Relaxed crystal structures

Y2CuAl (Amm2), relaxed in r2SCAN:
{"group": "Amm2", "cell": {"a": 4.379, "b": 3.775, "c": 11.298}, "sites": [["Y", "2a", 0, 0, 0.14], ["Y", "2b", 0.5, 0, 0.8426], ["Cu", "2a", 0, 0, 0.4286], ["Al", "2b", 0.5, 0, 0.5568]]}

Tm2CuAl (P4/mmm), relaxed in r2SCAN:
{"group": "P4/mmm", "cell": {"a": 3.409, "c": 7.214}, "sites": [["Tm", "2g", 0, 0, 0.2329], ["Cu", "1c", 0.5, 0.5, 0], ["Al", "1d", 0.5, 0.5, 0.5]]}

Th2CuAl (Amm2), relaxed in r2SCAN:
{"group": "Amm2", "cell": {"a": 4.106, "b": 4.329, "c": 11.136}, "sites": [["Th", "2a", 0, 0, 0.14], ["Th", "2b", 0.5, 0, 0.8427], ["Cu", "2a", 0, 0, 0.4242], ["Al", "2b", 0.5, 0, 0.5527]]}

Lu2CuAl (P4/mmm), relaxed in r2SCAN:
{"group": "P4/mmm", "cell": {"a": 3.388, "c": 7.151}, "sites": [["Lu", "2g", 0, 0, 0.2328], ["Cu", "1c", 0.5, 0.5, 0], ["Al", "1d", 0.5, 0.5, 0.5]]}

Lu2CuAl (P4/mmm), relaxed in PBEsol:
{"group": "P4/mmm", "cell": {"a": 3.345, "c": 7.107}, "sites": [["Lu", "2g", 0, 0, 0.2327], ["Cu", "1c", 0.5, 0.5, 0], ["Al", "1d", 0.5, 0.5, 0.5]]}

CuZn2Al (Pmm2), relaxed in r2SCAN:
{"group": "Pmm2", "cell": {"a": 4.427, "b": 2.706, "c": 4.527}, "sites": [["Cu", "1a", 0, 0, 0], ["Al", "1b", 0, 0.5, 0.4973], ["Zn", "1c", 0.5, 0, 0.3246], ["Zn", "1d", 0.5, 0.5, 0.8356]]}

CuAl3 (Pmm2), no spin, relaxed in r2SCAN:
{"group": "Pmm2", "cell": {"a": 4.486, "b": 2.801, "c": 4.676}, "sites": [["Cu", "1a", 0, 0, 0], ["Al", "1b", 0, 0.5, 0.4914], ["Al", "1c", 0.5, 0, 0.3251], ["Al", "1d", 0.5, 0.5, 0.8333]]}

CuZn2Al (R3m), no spin, relaxed in r2SCAN:
{"group": "R3m", "cell": {"a": 4.086, "c": 12.492}, "sites": [["Al", "3a", 0, 0, 0.4], ["Cu", "3a", 0, 0, 0.806], ["Zn", "3a", 0, 0, 0.1898], ["Zn", "3a", 0, 0, 0.6105]]}

Li2CuAl (Pmmm), relaxed in PBEsol:
{"group": "Pmmm", "cell": {"a": 2.913, "b": 4.175, "c": 4.472}, "sites": [["Li", "1a", 0, 0, 0], ["Li", "1f", 0.5, 0.5, 0], ["Cu", "1d", 0.5, 0, 0.5], ["Al", "1g", 0, 0.5, 0.5]]}

Au2CuAl (Pmm2), relaxed in PBEsol:
{"group": "Pmm2", "cell": {"a": 4.389, "b": 3.046, "c": 4.481}, "sites": [["Cu", "1a", 0, 0, 0], ["Au", "1b", 0, 0.5, 0.4922], ["Al", "1c", 0.5, 0, 0.4085], ["Au", "1d", 0.5, 0.5, 0.9167]]}

CuZn2Al (Pmm2), relaxed in r2SCAN:
{"group": "Pmm2", "cell": {"a": 4.224, "b": 2.746, "c": 4.681}, "sites": [["Cu", "1a", 0, 0, 0], ["Zn", "1b", 0, 0.5, 0.4989], ["Zn", "1c", 0.5, 0, 0.3399], ["Al", "1d", 0.5, 0.5, 0.8501]]}
